Relaxed structures: R-3m YOF(0001) on I41/amd LuPO4(100)

6 cells of YOF(0001) on 2 of LuPO4(100), with [10-10] along [010]; the film is strained by +4.1% and +2.3% in the plane and −2.7% along its normal. The learned potential PET-MAD placed the film on the substrate, for up to three pairs of terminations. DFT then relaxed up to 6 Å on each side of the interface, with the rest of the substrate held and the rest of the film rigid, and the same atoms of each slab alone.

The interface (36 F, 24 Lu, 132 O, 24 P and 36 Y atoms), relaxed in r2SCAN+rVV10:
252
Lattice="0 6.7079 0 -11.8254 0 0 0 0 51.2" pbc="T T F"
O -6.38 0.002 6.763
O -0.467 0.002 6.763
O -6.926 3.353 6.763
O -1.014 3.353 6.763
P -7.396 0 7.875
P -1.483 0 7.875
O -8.406 1.177 7.869
O -2.493 1.177 7.869
O -10.811 2.176 7.866
O -4.899 2.176 7.866
P -11.821 3.354 7.873
P -5.908 3.354 7.873
O -10.811 4.531 7.864
O -4.898 4.531 7.864
O -8.406 5.53 7.865
O -2.493 5.53 7.865
Lu -10.427 0.001 8.016
Lu -4.514 0.001 8.016
Lu -8.789 3.356 8.017
Lu -2.876 3.356 8.017
O -6.792 3.354 9.166
O -0.879 3.354 9.166
O -6.51 6.707 9.165
O -0.597 6.707 9.165
O -9.369 3.355 10.152
O -3.456 3.355 10.152
O -9.85 6.706 10.153
O -3.937 6.706 10.153
P -8.885 0 11.35
Lu -5.936 0.003 11.33
P -2.972 0 11.35
Lu -0.023 0.003 11.33
O -7.927 1.197 11.348
O -2.014 1.197 11.348
O -11.291 2.158 11.348
O -5.379 2.158 11.348
Lu -7.365 3.357 11.329
Lu -1.453 3.357 11.329
O -7.926 5.511 11.349
O -2.013 5.511 11.349
P -10.332 3.355 11.35
P -4.419 3.355 11.35
O -11.291 4.551 11.351
O -5.379 4.551 11.351
O -9.832 0 12.556
O -3.919 0 12.556
O -9.385 3.354 12.556
O -3.472 3.354 12.556
O -6.428 0 13.518
O -0.516 0 13.518
O -6.875 3.354 13.518
O -0.963 3.354 13.518
Lu -10.347 0 14.714
P -7.391 0 14.714
Lu -4.435 0 14.714
P -1.478 0 14.714
O -8.353 1.196 14.714
O -2.441 1.196 14.714
O -10.863 2.158 14.714
O -4.95 2.158 14.714
Lu -8.869 3.354 14.714
P -5.913 3.354 14.714
Lu -2.956 3.354 14.714
P 0 3.354 14.714
O -10.863 4.55 14.714
O -4.95 4.55 14.714
O -8.353 5.512 14.714
O -2.441 5.512 14.714
O -6.428 0 15.91
O -0.516 0 15.91
O -6.875 3.354 15.91
O -0.963 3.354 15.91
O -9.832 0 16.872
O -3.919 0 16.872
O -9.385 3.354 16.872
O -3.472 3.354 16.872
P -8.869 0 18.068
Lu -5.913 0 18.068
P -2.956 0 18.068
Lu 0 0 18.068
O -7.907 1.196 18.068
O -1.994 1.196 18.068
O -11.31 2.158 18.068
O -5.397 2.158 18.068
P -10.347 3.354 18.068
Lu -7.391 3.354 18.068
P -4.435 3.354 18.068
Lu -1.478 3.354 18.068
O -11.31 4.55 18.068
O -5.397 4.55 18.068
O -7.907 5.512 18.068
O -1.994 5.512 18.068
O -9.832 0 19.264
O -3.919 0 19.264
O -9.385 3.354 19.264
O -3.472 3.354 19.264
O -6.428 0 20.226
O -0.516 0 20.226
O -6.875 3.354 20.226
O -0.963 3.354 20.226
Lu -10.34 0.002 21.437
P -7.38 0.003 21.434
O -8.359 1.195 21.444
O -2.448 1.195 21.424
O -10.863 2.161 21.448
O -4.941 2.155 21.414
Lu -8.876 3.355 21.437
P -5.905 3.351 21.414
Lu -2.963 3.352 21.434
P -0.011 3.357 21.434
O -10.858 4.549 21.443
O -4.943 4.549 21.424
O -8.354 5.515 21.448
O -2.45 5.509 21.414
Lu -4.428 6.706 21.434
P -1.486 6.705 21.414
O -6.396 0.013 22.614
O -6.874 3.346 22.606
O -0.995 3.367 22.614
O -0.517 6.7 22.606
O -3.488 3.305 23.604
O -3.903 6.659 23.604
O -9.389 3.344 23.662
O -9.828 6.698 23.662
O -11.404 2.134 24.667
Lu -7.411 3.324 24.72
O -7.813 5.488 24.667
Lu -11.806 6.678 24.721
O -2.016 1.142 24.836
O -7.852 1.178 24.763
P -10.425 3.313 24.811
P -4.418 3.294 24.84
Lu -1.513 3.313 24.797
O -11.365 4.532 24.764
O -5.375 4.496 24.835
P -2.973 6.648 24.84
P -8.792 6.667 24.811
Lu -5.879 6.666 24.796
O -5.421 2.12 24.859
O -1.97 5.474 24.86
O -3.415 3.22 25.998
O -3.977 6.574 25.998
O -9.663 3.228 26.124
O -9.554 6.581 26.124
F -0.154 0.409 26.72
F -7.236 3.761 26.719
F -6.489 0.172 26.979
F -0.903 3.527 26.98
F -2.647 0.651 27.961
F -4.746 4.005 27.961
Y -2.793 2.837 28.348
Y -10.648 2.888 28.313
Y -8.571 6.242 28.313
Y -4.6 6.191 28.347
Y -6.594 2.864 28.55
Y -0.799 6.218 28.55
O -8.654 1.753 28.775
O -10.565 5.107 28.775
O -4.833 1.631 28.956
O -0.561 1.76 29.008
O -2.56 4.985 28.956
O -6.833 5.113 29.008
O -2.748 2.765 30.607
O -10.526 2.926 30.601
O -4.645 6.119 30.607
O -8.693 6.28 30.601
O -6.69 2.84 30.731
O -0.703 6.194 30.731
Y -8.669 1.759 31.143
Y -10.55 5.113 31.143
Y -4.672 1.659 31.172
Y -0.717 1.757 31.173
Y -2.722 5.013 31.172
Y -6.676 5.111 31.173
F -6.644 0.567 32.149
F -0.75 3.921 32.148
F -2.727 0.579 32.164
F -10.586 0.671 32.168
F -4.667 3.933 32.164
F -8.633 4.025 32.168
F -8.624 1.704 33.527
F -4.682 1.704 33.527
F -0.741 1.704 33.527
F -10.595 5.058 33.527
F -6.653 5.058 33.527
F -2.711 5.058 33.527
Y -10.595 0.585 34.522
Y -6.653 0.585 34.522
Y -2.711 0.585 34.522
Y -8.624 3.939 34.522
Y -4.682 3.939 34.522
Y -0.74 3.939 34.522
O -10.595 2.827 35.038
O -6.653 2.827 35.038
O -2.711 2.827 35.038
O -8.624 6.181 35.038
O -4.682 6.181 35.038
O -0.74 6.181 35.038
O -10.595 0.584 36.755
O -6.654 0.584 36.755
O -2.712 0.584 36.755
O -8.624 3.937 36.755
O -4.683 3.937 36.755
O -0.741 3.937 36.755
Y -10.595 2.826 37.27
Y -6.653 2.826 37.27
Y -2.711 2.826 37.27
Y -8.624 6.18 37.27
Y -4.682 6.18 37.27
Y -0.74 6.18 37.27
F -8.624 1.707 38.265
F -4.682 1.707 38.265
F -0.74 1.707 38.265
F -10.595 5.061 38.265
F -6.653 5.061 38.265
F -2.711 5.061 38.265
F -10.595 2.822 39.633
F -6.653 2.822 39.633
F -2.711 2.822 39.633
F -8.624 6.176 39.633
F -4.682 6.176 39.633
F -0.741 6.176 39.633
Y -8.626 1.693 40.641
Y -4.684 1.693 40.641
Y -0.743 1.693 40.641
Y -10.597 5.047 40.641
Y -6.655 5.047 40.641
Y -2.713 5.047 40.641
O -10.594 0.583 41.166
O -6.653 0.583 41.166
O -2.711 0.583 41.166
O -8.623 3.937 41.166
O -4.682 3.937 41.166
O -0.74 3.937 41.166
O -8.623 1.682 42.843
O -4.681 1.682 42.843
O -0.739 1.682 42.843
O -10.594 5.036 42.843
O -6.652 5.036 42.843
O -2.71 5.036 42.843
Y -10.595 0.574 43.375
Y -6.654 0.574 43.375
Y -2.712 0.574 43.375
Y -8.624 3.928 43.375
Y -4.683 3.928 43.375
Y -0.741 3.928 43.375
F -10.592 2.792 44.368
F -6.65 2.792 44.368
F -2.708 2.792 44.368
F -8.621 6.146 44.368
F -4.679 6.146 44.368
F -0.737 6.146 44.368

The strained slab of R-3m YOF(0001) alone (36 F, 36 O and 36 Y atoms), relaxed in r2SCAN+rVV10:
108
Lattice="0 6.7079 0 -11.8254 0 0 0 0 30.24" pbc="T T F"
F -10.597 0.643 6.661
F -6.654 0.642 6.661
F -2.715 0.642 6.661
F -8.627 3.996 6.661
F -4.682 3.996 6.661
F -0.742 3.997 6.66
Y -10.597 2.855 7.655
Y -6.655 2.855 7.655
Y -2.714 2.855 7.655
Y -8.626 6.209 7.655
Y -4.684 6.209 7.655
Y -0.742 6.209 7.655
O -8.626 1.749 8.179
O -4.684 1.749 8.179
O -0.743 1.749 8.178
O -10.597 5.104 8.179
O -6.655 5.102 8.178
O -2.713 5.103 8.179
O -10.597 2.848 9.859
O -6.655 2.848 9.859
O -2.714 2.848 9.859
O -8.626 6.202 9.859
O -4.684 6.202 9.859
O -0.742 6.202 9.859
Y -8.627 1.739 10.383
Y -4.685 1.739 10.383
Y -0.743 1.739 10.382
Y -10.597 5.093 10.383
Y -6.655 5.093 10.382
Y -2.714 5.092 10.383
F -10.597 0.612 11.38
F -6.655 0.612 11.38
F -2.714 0.611 11.38
F -8.627 3.966 11.38
F -4.684 3.966 11.38
F -0.743 3.966 11.38
F -8.627 1.714 12.759
F -4.685 1.714 12.759
F -0.743 1.714 12.759
F -10.598 5.068 12.759
F -6.656 5.068 12.759
F -2.714 5.068 12.759
Y -10.597 0.595 13.753
Y -6.655 0.595 13.753
Y -2.714 0.595 13.753
Y -8.626 3.949 13.753
Y -4.684 3.949 13.753
Y -0.743 3.949 13.753
O -10.597 2.837 14.269
O -6.656 2.837 14.269
O -2.714 2.837 14.269
O -8.627 6.191 14.269
O -4.685 6.191 14.269
O -0.743 6.191 14.269
O -10.598 0.593 15.986
O -6.656 0.593 15.986
O -2.714 0.593 15.986
O -8.627 3.947 15.986
O -4.685 3.947 15.986
O -0.743 3.947 15.986
Y -10.598 2.835 16.501
Y -6.656 2.835 16.501
Y -2.714 2.835 16.501
Y -8.627 6.189 16.501
Y -4.685 6.189 16.501
Y -0.743 6.189 16.501
F -8.627 1.716 17.497
F -4.685 1.716 17.497
F -0.743 1.716 17.497
F -10.598 5.071 17.497
F -6.656 5.071 17.497
F -2.714 5.071 17.497
F -10.598 2.832 18.864
F -6.656 2.832 18.864
F -2.714 2.832 18.864
F -8.627 6.186 18.864
F -4.685 6.186 18.864
F -0.743 6.186 18.864
Y -8.629 1.703 19.873
Y -4.687 1.703 19.873
Y -0.745 1.703 19.873
Y -10.6 5.057 19.873
Y -6.658 5.057 19.873
Y -2.716 5.057 19.873
O -10.597 0.592 20.398
O -6.655 0.592 20.398
O -2.713 0.592 20.398
O -8.626 3.946 20.398
O -4.684 3.946 20.398
O -0.742 3.946 20.398
O -8.626 1.692 22.075
O -4.684 1.692 22.075
O -0.742 1.692 22.075
O -10.596 5.046 22.075
O -6.655 5.046 22.075
O -2.713 5.046 22.075
Y -10.598 0.583 22.607
Y -6.656 0.583 22.607
Y -2.714 0.583 22.607
Y -8.627 3.937 22.607
Y -4.685 3.937 22.607
Y -0.744 3.937 22.607
F -10.594 2.802 23.6
F -6.653 2.802 23.6
F -2.711 2.802 23.6
F -8.623 6.156 23.6
F -4.682 6.156 23.6
F -0.74 6.156 23.6
